Relaxed point defects in PdAuTi6 (P4/mmm)

Each is one defect in a periodic cell, named by the atoms that it adds and removes. Nearby atoms may have rearranged, and its site needn't be the most stable one. Unless it was free, the lattice is the bulk crystal's, which may come from another functional.

One Ti vacancy (Au10Pd10Ti59), relaxed in r2SCAN:
79
Lattice="-3.0732 9.2196 0 -9.2196 -3.0732 0 6.1464 21.5125 14.025" pbc="T T T"
Pd -3.088 -0.014 0.032
Pd -9.224 3.031 0.004
Ti -1.467 7.817 1.536
Ti -7.676 1.542 1.621
Ti -7.717 4.645 1.58
Ti -4.617 4.603 1.633
Ti -1.547 4.632 1.605
Ti -7.807 7.619 1.578
Ti -4.629 7.682 1.643
Ti -4.605 10.766 1.629
Ti -4.602 1.53 1.655
Pd -10.709 7.651 1.913
Ti -3.034 6.183 3.347
Ti -6.18 3.098 3.377
Ti -6.18 6.135 3.384
Ti -0.015 6.182 3.357
Ti -6.171 9.19 3.384
Ti -3.11 9.156 3.419
Ti -6.137 12.317 3.38
Ti -3.142 12.387 3.397
Ti 0.071 9.127 3.514
Ti -9.163 9.262 3.451
Ti -4.591 10.776 5.141
Ti -7.669 7.677 5.2
Ti -4.601 7.658 5.173
Ti -1.549 7.656 5.214
Ti -7.676 10.793 5.175
Ti -1.568 10.773 5.175
Ti -7.669 13.842 5.157
Ti -1.568 13.836 5.159
Ti -4.62 13.857 5.188
Ti -1.516 16.856 5.241
Au -6.129 9.248 6.941
Au -0.019 12.303 6.925
Au -3.1 18.453 6.92
Au -3.069 9.247 7
Au -6.126 12.283 7.028
Au 0.013 15.33 7.04
Au 0.02 18.432 7.024
Au -3.069 12.285 7.058
Au -3.082 15.338 7.099
Au -6.138 15.365 7.083
Ti -1.549 16.921 8.803
Ti 1.534 16.882 8.815
Ti -1.551 19.989 8.771
Ti 1.522 20.004 8.805
Ti -4.607 13.82 8.872
Ti -1.495 13.799 8.869
Ti 1.547 13.787 8.866
Ti -4.601 16.94 8.867
Ti -7.689 19.956 8.872
Ti -4.573 19.966 8.863
Ti -3.03 15.398 10.608
Ti -0.004 15.4 10.614
Ti -6.168 18.423 10.635
Ti -0.023 18.467 10.573
Ti 3.021 18.452 10.597
Ti -6.12 21.493 10.615
Ti -0.034 24.591 10.628
Ti -2.991 18.47 10.666
Ti -2.999 21.433 10.692
Ti -0.033 21.431 10.667
Ti 4.613 19.973 12.339
Ti 1.532 26.122 12.335
Ti -1.485 16.918 12.416
Ti 1.521 19.917 12.424
Ti -4.602 19.976 12.396
Ti -4.613 23.044 12.359
Ti -1.536 23.048 12.379
Ti 1.54 23.041 12.357
Ti -1.586 26.173 12.404
Ti -1.434 19.872 12.61
Pd -3.048 21.51 14.008
Pd 6.063 21.483 13.989
Pd 0.038 21.584 13.985
Pd -0.003 24.587 14.014
Pd 3.067 24.575 14.019
Pd 0.043 27.665 14.015
Pd 3.067 27.677 14.023

One Pd vacancy (Au10Pd9Ti60), relaxed in r2SCAN:
79
Lattice="-3.0732 9.2196 0 -9.2196 -3.0732 0 6.1464 21.5125 14.025" pbc="T T T"
Pd -6.132 -0.001 0
Pd -9.201 0.065 0.004
Pd -9.208 3.07 0.01
Pd -6.146 3.073 0
Pd -9.144 6.141 0.01
Pd -6.161 6.147 0
Ti -1.535 4.612 1.644
Ti -10.796 7.63 1.591
Ti -4.559 7.743 1.565
Ti -1.588 7.735 1.584
Ti -4.548 10.704 1.553
Ti -7.671 1.532 1.676
Ti -4.604 1.542 1.654
Ti -7.69 4.602 1.691
Ti -4.623 4.618 1.65
Ti -7.682 7.681 1.681
Ti -6.121 3.068 3.418
Ti -6.081 6.192 3.394
Ti -3.076 6.204 3.378
Ti -0.063 6.168 3.396
Ti -9.249 9.189 3.401
Ti -6.069 9.227 3.381
Ti -0.076 9.218 3.412
Ti -3.092 12.229 3.381
Ti -6.097 12.259 3.356
Ti -3.087 9.225 3.452
Ti -7.667 7.696 5.149
Ti 1.534 7.689 5.14
Ti -4.604 7.693 5.234
Ti -1.561 7.666 5.229
Ti -7.64 10.759 5.158
Ti -4.621 10.773 5.233
Ti -1.557 10.757 5.225
Ti -7.64 13.833 5.162
Ti -4.631 13.812 5.166
Ti -1.559 13.813 5.151
Au 0.013 12.322 6.941
Au 0.011 15.359 6.915
Au -3.062 15.342 6.96
Au -3.053 18.435 6.972
Au 0.007 18.422 6.957
Au -6.153 9.236 7.068
Au -3.093 9.224 7.053
Au -6.157 12.3 7.11
Au -3.085 12.317 7.065
Au -6.16 15.336 7.084
Ti -4.59 16.901 8.8
Ti -1.526 16.885 8.792
Ti -4.585 19.993 8.796
Ti -1.542 19.966 8.791
Ti -4.588 13.846 8.874
Ti -1.515 13.847 8.859
Ti 1.493 13.826 8.863
Ti 1.494 16.9 8.867
Ti -7.681 19.97 8.885
Ti 1.521 19.963 8.875
Ti -3.054 15.43 10.643
Ti -6.071 18.441 10.613
Ti -3.06 18.434 10.573
Ti -0.078 18.432 10.644
Ti 3.103 18.47 10.624
Ti -6.083 21.491 10.629
Ti -3.071 21.455 10.647
Ti -0.066 21.466 10.631
Ti -0.025 24.591 10.607
Ti -0.049 15.4 10.669
Ti 1.536 19.977 12.344
Ti 1.543 23.057 12.334
Ti 1.524 26.127 12.349
Ti -4.558 19.924 12.441
Ti 4.65 20.029 12.434
Ti -4.611 23.046 12.381
Ti -1.524 23.041 12.375
Ti -1.542 26.117 12.371
Ti -1.599 16.955 12.472
Ti -1.587 19.916 12.46
Pd 2.998 21.517 14.015
Pd 3.062 24.589 14.015
Pd 3.055 27.594 14.021

One Au vacancy (Au9Pd10Ti60), relaxed in r2SCAN:
79
Lattice="-3.0732 9.2196 0 -9.2196 -3.0732 0 6.1464 21.5125 14.025" pbc="T T T"
Pd -6.149 0.006 0.01
Pd -3.082 0.002 0.01
Pd -6.151 3.078 0.013
Pd -3.077 3.087 0.012
Pd -6.153 6.135 0.012
Ti -10.755 7.684 1.636
Ti -4.611 7.682 1.637
Ti -1.535 7.677 1.633
Ti -4.609 10.761 1.639
Ti -7.687 1.535 1.67
Ti -4.607 1.537 1.677
Ti -7.691 4.613 1.67
Ti -4.606 4.615 1.672
Ti -1.533 4.611 1.67
Ti -7.685 7.684 1.676
Ti -6.149 3.075 3.41
Ti -6.13 6.17 3.428
Ti -3.073 6.177 3.425
Ti -0.025 6.16 3.428
Ti -9.238 9.195 3.43
Ti -6.112 9.221 3.427
Ti -3.071 9.217 3.404
Ti -0.033 9.216 3.424
Ti -6.119 12.279 3.432
Ti -3.071 12.261 3.428
Ti -7.683 7.679 5.19
Ti -7.675 10.764 5.183
Ti -7.694 13.841 5.184
Ti -4.61 13.832 5.195
Ti -1.53 13.82 5.185
Ti -1.549 16.894 5.185
Ti -4.577 7.721 5.256
Ti -1.578 7.713 5.257
Ti -4.567 10.722 5.256
Ti -1.568 10.711 5.256
Au -6.126 9.241 7.009
Au -6.158 12.334 7.005
Au -3.051 12.273 7.008
Au 0.042 12.302 7.009
Au -3.062 15.325 7.02
Au -6.169 15.386 7.017
Au 0 15.366 7.012
Au -3.094 18.418 7.016
Au -0.042 18.431 7.016
Ti -4.569 10.726 8.768
Ti -4.61 13.827 8.83
Ti -1.526 13.817 8.841
Ti 1.549 13.838 8.84
Ti -4.652 16.937 8.769
Ti -1.545 16.895 8.842
Ti 1.53 16.912 8.84
Ti -4.642 19.937 8.769
Ti -1.536 19.979 8.835
Ti 1.568 20.021 8.769
Ti -3.1 15.379 10.593
Ti 0.003 15.364 10.614
Ti -6.148 18.442 10.621
Ti -3.108 18.438 10.598
Ti 0.019 18.464 10.595
Ti 3.071 18.471 10.597
Ti -6.147 21.482 10.6
Ti -3.09 21.489 10.597
Ti 0.033 21.516 10.601
Ti 0.025 24.572 10.597
Ti -1.54 16.903 12.348
Ti -1.534 19.975 12.349
Ti -4.609 19.977 12.388
Ti 1.535 19.974 12.389
Ti 4.609 19.971 12.386
Ti -4.614 23.044 12.353
Ti -1.529 23.046 12.355
Ti 1.535 23.055 12.392
Ti -1.532 26.124 12.355
Ti 1.533 26.121 12.355
Pd -3.065 18.437 14.015
Pd -3.066 21.524 14.013
Pd -3.069 24.581 14.012
Pd 3.077 27.645 14.013
Pd -3.071 27.653 14.015
